Relaxed structures: R-3m RbSmO2(0001) on F-43m BP(111)B

6 cells of RbSmO2(0001) on 8 of BP(111)B, with [1-100] along [10-1]; the film is strained by +3.5% and +3.5% in the plane and −1.5% along its normal. The learned potential PET-MAD placed the film on the substrate, for up to three pairs of terminations. DFT then relaxed up to 6 Å on each side of the interface, with the rest of the substrate held and the rest of the film rigid, and the same atoms of each slab alone.

The interface (72 B, 36 O, 72 P, 18 Rb and 18 Sm atoms), relaxed in r2SCAN+rVV10:
216
Lattice="6.4021 0 0 0 11.0887 0 0 0 60.48" pbc="T T F"
P 1.612 4.647 7.918
P 4.813 10.192 7.918
B 4.804 0.757 9.316
B 0.177 3.83 9.313
B 3.058 3.818 9.304
B 1.603 6.301 9.316
B 3.378 9.374 9.313
B 6.26 9.362 9.304
B 1.6 0.954 9.605
B 4.801 6.498 9.605
P 3.226 1.886 9.8
P 6.389 1.893 9.796
P 4.816 4.637 9.781
P 0.025 7.43 9.8
P 3.188 7.437 9.796
P 1.615 10.182 9.781
P 1.617 4.649 10.302
P 4.818 10.193 10.302
B 3.204 1.881 11.901
B 6.387 1.879 11.9
B 4.786 4.62 11.869
B 0.003 7.425 11.901
B 3.186 7.423 11.9
B 1.585 10.164 11.869
B 1.603 4.63 12.158
B 4.804 10.174 12.158
P 0.017 0.033 12.604
P 3.171 0.026 12.588
P 1.598 2.768 12.612
P 4.793 2.798 12.563
P 3.218 5.577 12.604
P 6.372 5.57 12.588
P 1.592 8.342 12.563
P 4.799 8.313 12.612
B 0 0 14.561
B 3.201 0 14.561
B 1.601 2.772 14.561
B 4.802 2.772 14.561
B 0 5.544 14.561
B 3.201 5.544 14.561
B 1.601 8.316 14.561
B 4.802 8.316 14.561
P 1.601 0.924 15.214
P 4.802 0.924 15.214
P 0 3.696 15.214
P 3.201 3.696 15.214
P 1.601 6.468 15.214
P 4.802 6.468 15.214
P 0 9.241 15.214
P 3.201 9.241 15.214
B 1.601 0.924 17.175
B 4.802 0.924 17.175
B 0 3.696 17.175
B 3.201 3.696 17.175
B 1.601 6.468 17.175
B 4.802 6.468 17.175
B 0 9.241 17.175
B 3.201 9.241 17.175
P 0 1.848 17.828
P 3.201 1.848 17.828
P 1.601 4.62 17.828
P 4.802 4.62 17.828
P 0 7.393 17.828
P 3.201 7.393 17.828
P 1.601 10.165 17.828
P 4.802 10.165 17.828
B 0 1.848 19.788
B 3.201 1.848 19.788
B 1.601 4.62 19.788
B 4.802 4.62 19.788
B 0 7.393 19.788
B 3.201 7.393 19.788
B 1.601 10.165 19.788
B 4.802 10.165 19.788
P 0 0 20.442
P 3.201 0 20.442
P 1.601 2.772 20.442
P 4.802 2.772 20.442
P 0 5.544 20.442
P 3.201 5.544 20.442
P 1.601 8.316 20.442
P 4.802 8.316 20.442
B 0 0 22.402
B 3.201 0 22.402
B 1.601 2.772 22.402
B 4.802 2.772 22.402
B 0 5.544 22.402
B 3.201 5.544 22.402
B 1.601 8.316 22.402
B 4.802 8.316 22.402
P 1.601 0.924 23.055
P 4.802 0.924 23.055
P 0 3.696 23.055
P 3.201 3.696 23.055
P 1.601 6.468 23.055
P 4.802 6.468 23.055
P 0 9.241 23.055
P 3.201 9.241 23.055
B 1.601 0.924 25.016
B 4.802 0.924 25.016
B 0 3.696 25.016
B 3.201 3.696 25.016
B 1.601 6.468 25.016
B 4.802 6.468 25.016
B 0 9.241 25.016
B 3.201 9.241 25.016
P 0 1.848 25.669
P 3.201 1.848 25.669
P 1.601 4.62 25.669
P 4.802 4.62 25.669
P 0 7.393 25.669
P 3.201 7.393 25.669
P 1.601 10.165 25.669
P 4.802 10.165 25.669
B 0 1.847 27.635
B 3.201 1.846 27.625
B 1.602 4.62 27.637
B 4.801 4.621 27.638
B 0 7.396 27.622
B 3.201 7.387 27.64
B 1.597 10.17 27.635
B 4.806 10.171 27.635
P 0 0.003 28.266
P 1.595 2.773 28.294
P 4.807 2.773 28.294
P 0.001 5.544 28.295
P 3.201 5.54 28.265
P 1.603 8.324 28.291
P 4.799 8.324 28.291
P 3.201 11.08 28.294
B 3.201 0.471 30.176
B 2.006 2.525 30.181
B 4.396 2.525 30.181
B 3.201 5.55 30.167
B 0 6.028 30.188
B 1.179 8.087 30.181
B 5.223 8.086 30.181
B 0 11.086 30.172
P 1.535 0.879 31.017
P 4.866 0.879 31.016
P 3.201 3.766 30.996
P 1.667 6.441 31.017
P 4.735 6.441 31.018
P 0 9.323 31.036
Rb 3.221 9.193 33.845
Rb 3.196 1.836 33.98
Rb 3.191 5.496 34.047
O 4.307 3.66 35.914
O 4.306 7.36 35.886
O 4.305 11.05 35.871
O 1.275 1.822 36.03
O 1.272 5.502 36.049
O 1.284 9.201 35.996
Sm 5.489 1.81 36.915
Sm 5.492 5.51 36.929
Sm 5.489 9.206 36.89
Sm 2.265 11.045 37.049
Sm 2.261 3.656 37.093
Sm 2.264 7.37 37.066
O 0.08 3.656 38.137
O 0.082 7.367 38.119
O 0.083 11.046 38.108
O 3.378 1.802 38.2
O 3.379 5.515 38.208
O 3.375 9.209 38.188
Rb 1.202 1.813 40.186
Rb 4.403 3.661 40.186
Rb 1.202 5.509 40.186
Rb 4.403 7.357 40.186
Rb 1.202 9.205 40.186
Rb 4.403 11.053 40.186
O 5.47 1.812 42.239
O 2.269 3.66 42.239
O 5.47 5.509 42.239
O 2.269 7.357 42.239
O 5.47 9.205 42.239
O 2.269 11.053 42.239
Sm 3.337 1.812 43.387
Sm 0.136 3.661 43.387
Sm 3.337 5.509 43.387
Sm 0.136 7.357 43.387
Sm 3.337 9.205 43.387
Sm 0.136 11.053 43.387
O 1.203 1.812 44.536
O 4.404 3.66 44.536
O 1.203 5.508 44.536
O 4.404 7.356 44.536
O 1.203 9.204 44.536
O 4.404 11.052 44.536
Rb 5.47 1.813 46.59
Rb 2.269 3.661 46.59
Rb 5.47 5.509 46.59
Rb 2.269 7.357 46.59
Rb 5.47 9.205 46.59
Rb 2.269 11.053 46.59
O 3.289 1.808 48.607
O 3.289 5.504 48.607
O 3.289 9.2 48.607
O 0.183 3.658 48.664
O 0.183 7.355 48.664
O 0.183 11.051 48.664
Sm 4.417 3.66 49.669
Sm 4.417 7.356 49.669
Sm 4.417 11.052 49.669
Sm 1.171 1.804 49.781
Sm 1.171 5.5 49.781
Sm 1.171 9.196 49.781
O 5.406 1.809 50.698
O 5.406 5.505 50.698
O 5.406 9.201 50.698
O 2.365 3.661 50.844
O 2.365 7.357 50.844
O 2.365 11.054 50.844
Rb 3.46 1.815 52.612
Rb 3.46 5.511 52.612
Rb 3.46 9.208 52.612

The strained slab of R-3m RbSmO2(0001) alone (36 O, 18 Rb and 18 Sm atoms), relaxed in r2SCAN+rVV10:
72
Lattice="6.4021 0 0 0 11.0887 0 0 0 32" pbc="T T F"
Rb 3.177 1.807 6.732
Rb 3.176 5.503 6.732
Rb 3.176 9.199 6.732
O 4.275 3.655 8.42
O 4.275 7.351 8.42
O 4.275 11.047 8.42
O 1.266 1.806 8.583
O 1.265 5.503 8.583
O 1.265 9.199 8.583
Sm 5.485 1.807 9.534
Sm 5.485 5.503 9.534
Sm 5.484 9.2 9.534
Sm 2.245 3.656 9.698
Sm 2.244 7.352 9.698
Sm 2.245 11.048 9.698
O 0.061 3.655 10.706
O 0.061 7.351 10.706
O 0.061 11.048 10.706
O 3.372 1.807 10.78
O 3.371 5.503 10.78
O 3.371 9.2 10.78
Rb 1.19 1.808 12.796
Rb 4.391 3.656 12.796
Rb 1.19 5.505 12.796
Rb 4.391 7.353 12.796
Rb 1.19 9.201 12.796
Rb 4.391 11.049 12.796
O 5.458 1.808 14.85
O 2.257 3.656 14.85
O 5.458 5.504 14.85
O 2.257 7.352 14.85
O 5.458 9.2 14.85
O 2.257 11.048 14.85
Sm 3.325 1.808 15.998
Sm 0.123 3.656 15.998
Sm 3.325 5.504 15.998
Sm 0.123 7.353 15.998
Sm 3.325 9.201 15.998
Sm 0.123 11.049 15.998
O 1.19 1.807 17.147
O 4.392 3.656 17.147
O 1.19 5.504 17.147
O 4.392 7.352 17.147
O 1.19 9.2 17.147
O 4.392 11.048 17.147
Rb 5.458 1.808 19.2
Rb 2.257 3.656 19.2
Rb 5.458 5.505 19.2
Rb 2.257 7.353 19.2
Rb 5.458 9.201 19.2
Rb 2.257 11.049 19.2
O 3.277 1.803 21.217
O 3.277 5.5 21.217
O 3.277 9.196 21.217
O 0.171 3.654 21.275
O 0.171 7.35 21.275
O 0.171 11.046 21.275
Sm 4.404 3.655 22.279
Sm 4.404 7.351 22.279
Sm 4.404 11.048 22.279
Sm 1.159 1.799 22.392
Sm 1.159 5.496 22.392
Sm 1.159 9.192 22.392
O 5.393 1.804 23.308
O 5.393 5.5 23.308
O 5.393 9.197 23.308
O 2.352 3.657 23.454
O 2.352 7.353 23.454
O 2.352 11.049 23.454
Rb 3.448 1.811 25.223
Rb 3.448 5.507 25.223
Rb 3.448 9.203 25.223

The interface (72 B, 36 O, 72 P, 18 Rb and 18 Sm atoms), relaxed in r2SCAN+rVV10:
216
Lattice="6.4021 0 0 0 11.0887 0 0 0 57.6" pbc="T T F"
B 0.001 0.061 7.219
B 1.553 2.755 7.218
B 4.847 2.751 7.218
B 3.202 5.605 7.219
B 1.646 8.295 7.218
B 4.754 8.299 7.218
P 1.666 0.895 7.397
P 4.736 0.891 7.398
P 3.201 3.703 7.449
P 6.401 3.779 7.394
P 1.534 6.435 7.398
P 4.867 6.44 7.397
P 0 9.247 7.449
P 3.2 9.323 7.394
B 1.612 0.921 9.438
B 4.798 0.921 9.439
B 0.004 3.706 9.436
B 1.597 6.466 9.439
B 4.813 6.466 9.438
B 3.205 9.25 9.436
B 3.204 3.699 9.49
B 0.003 9.243 9.49
P 0.004 1.849 10.082
P 3.204 1.844 10.098
P 1.598 4.625 10.098
P 4.81 4.624 10.097
P 0.003 7.388 10.098
P 3.205 7.394 10.082
P 1.609 10.169 10.097
P 4.799 10.17 10.098
B 0 1.848 12.055
B 3.201 1.848 12.055
B 1.601 4.62 12.055
B 4.802 4.62 12.055
B 0 7.393 12.055
B 3.201 7.393 12.055
B 1.601 10.165 12.055
B 4.802 10.165 12.055
P 0 0 12.709
P 3.201 0 12.709
P 1.601 2.772 12.709
P 4.802 2.772 12.709
P 0 5.544 12.709
P 3.201 5.544 12.709
P 1.601 8.316 12.709
P 4.802 8.316 12.709
B 0 0 14.669
B 3.201 0 14.669
B 1.601 2.772 14.669
B 4.802 2.772 14.669
B 0 5.544 14.669
B 3.201 5.544 14.669
B 1.601 8.316 14.669
B 4.802 8.316 14.669
P 1.601 0.924 15.322
P 4.802 0.924 15.322
P 0 3.696 15.322
P 3.201 3.696 15.322
P 1.601 6.468 15.322
P 4.802 6.468 15.322
P 0 9.241 15.322
P 3.201 9.241 15.322
B 1.601 0.924 17.282
B 4.802 0.924 17.282
B 0 3.696 17.282
B 3.201 3.696 17.282
B 1.601 6.468 17.282
B 4.802 6.468 17.282
B 0 9.241 17.282
B 3.201 9.241 17.282
P 0 1.848 17.936
P 3.201 1.848 17.936
P 1.601 4.62 17.936
P 4.802 4.62 17.936
P 0 7.393 17.936
P 3.201 7.393 17.936
P 1.601 10.165 17.936
P 4.802 10.165 17.936
B 0 1.848 19.896
B 3.201 1.848 19.896
B 1.601 4.62 19.896
B 4.802 4.62 19.896
B 0 7.393 19.896
B 3.201 7.393 19.896
B 1.601 10.165 19.896
B 4.802 10.165 19.896
P 0 0 20.55
P 3.201 0 20.55
P 1.601 2.772 20.55
P 4.802 2.772 20.55
P 0 5.544 20.55
P 3.201 5.544 20.55
P 1.601 8.316 20.55
P 4.802 8.316 20.55
B 0 0 22.51
B 3.201 0 22.51
B 1.601 2.772 22.51
B 4.802 2.772 22.51
B 0 5.544 22.51
B 3.201 5.544 22.51
B 1.601 8.316 22.51
B 4.802 8.316 22.51
P 1.601 0.924 23.163
P 4.802 0.924 23.163
P 0 3.696 23.163
P 3.201 3.696 23.163
P 1.601 6.468 23.163
P 4.802 6.468 23.163
P 0 9.241 23.163
P 3.201 9.241 23.163
B 1.619 0.914 25.12
B 4.782 0.913 25.12
B 6.401 3.721 25.114
B 1.619 6.459 25.122
B 4.782 6.458 25.122
B 6.401 9.265 25.111
B 3.2 3.696 25.157
B 3.201 9.237 25.159
P 6.401 1.852 25.642
P 6.401 7.398 25.646
P 3.201 1.848 25.824
P 1.594 4.622 25.821
P 4.805 4.621 25.825
P 3.2 7.388 25.83
P 1.594 10.164 25.819
P 4.807 10.163 25.821
B 6.398 1.858 27.487
B 6.397 7.404 27.492
B 3.201 1.769 27.835
B 1.603 4.661 27.827
B 4.793 4.659 27.834
B 3.199 7.307 27.848
B 1.606 10.205 27.822
B 4.797 10.201 27.826
P 6.401 0.083 28.392
P 1.544 2.751 28.403
P 4.852 2.753 28.419
P 6.399 5.628 28.398
P 1.547 8.299 28.417
P 4.848 8.299 28.426
P 3.197 5.496 28.628
P 3.204 11.05 28.598
B 6.398 1.854 29.22
B 6.396 7.402 29.224
Rb 2.652 3.358 31.883
Rb 2.637 7.055 31.887
Rb 2.55 10.74 31.948
O 3.693 1.509 33.726
O 3.699 5.203 33.717
O 3.694 8.897 33.732
O 0.678 3.35 33.845
O 0.673 7.053 33.849
O 0.655 10.743 33.883
Sm 4.901 3.354 34.781
Sm 4.899 7.051 34.779
Sm 4.898 10.747 34.787
Sm 1.663 1.517 34.94
Sm 1.665 5.205 34.923
Sm 1.662 8.896 34.945
O 5.875 1.515 35.977
O 2.767 3.354 36.047
O 5.88 5.199 35.966
O 2.764 7.043 36.048
O 5.874 8.89 35.979
O 2.765 10.746 36.056
Rb 3.801 1.509 38.049
Rb 0.6 3.357 38.049
Rb 3.801 5.205 38.049
Rb 0.6 7.053 38.049
Rb 3.801 8.901 38.049
Rb 0.6 10.749 38.049
O 1.668 1.508 40.102
O 4.869 3.356 40.102
O 1.668 5.204 40.102
O 4.869 7.053 40.102
O 1.668 8.901 40.102
O 4.869 10.749 40.102
Sm 5.936 1.508 41.25
Sm 2.735 3.357 41.25
Sm 5.936 5.205 41.25
Sm 2.735 7.053 41.25
Sm 5.936 8.901 41.25
Sm 2.735 10.749 41.25
O 3.802 1.508 42.399
O 0.601 3.356 42.399
O 3.802 5.204 42.399
O 0.601 7.052 42.399
O 3.802 8.9 42.399
O 0.601 10.748 42.399
Rb 1.667 1.509 44.453
Rb 4.868 3.357 44.453
Rb 1.667 5.205 44.453
Rb 4.868 7.053 44.453
Rb 1.667 8.901 44.453
Rb 4.868 10.749 44.453
O 5.983 1.506 46.527
O 2.688 3.352 46.47
O 5.983 5.202 46.527
O 2.688 7.048 46.47
O 5.983 8.899 46.527
O 2.688 10.744 46.47
Sm 3.815 1.507 47.532
Sm 3.815 5.204 47.532
Sm 3.815 8.9 47.532
Sm 0.569 3.348 47.644
Sm 0.569 7.044 47.644
Sm 0.569 10.74 47.644
O 4.804 3.353 48.561
O 4.804 7.049 48.561
O 4.804 10.745 48.561
O 1.763 1.509 48.707
O 1.763 5.205 48.707
O 1.763 8.901 48.707
Rb 2.858 3.359 50.475
Rb 2.858 7.055 50.475
Rb 2.858 10.752 50.475
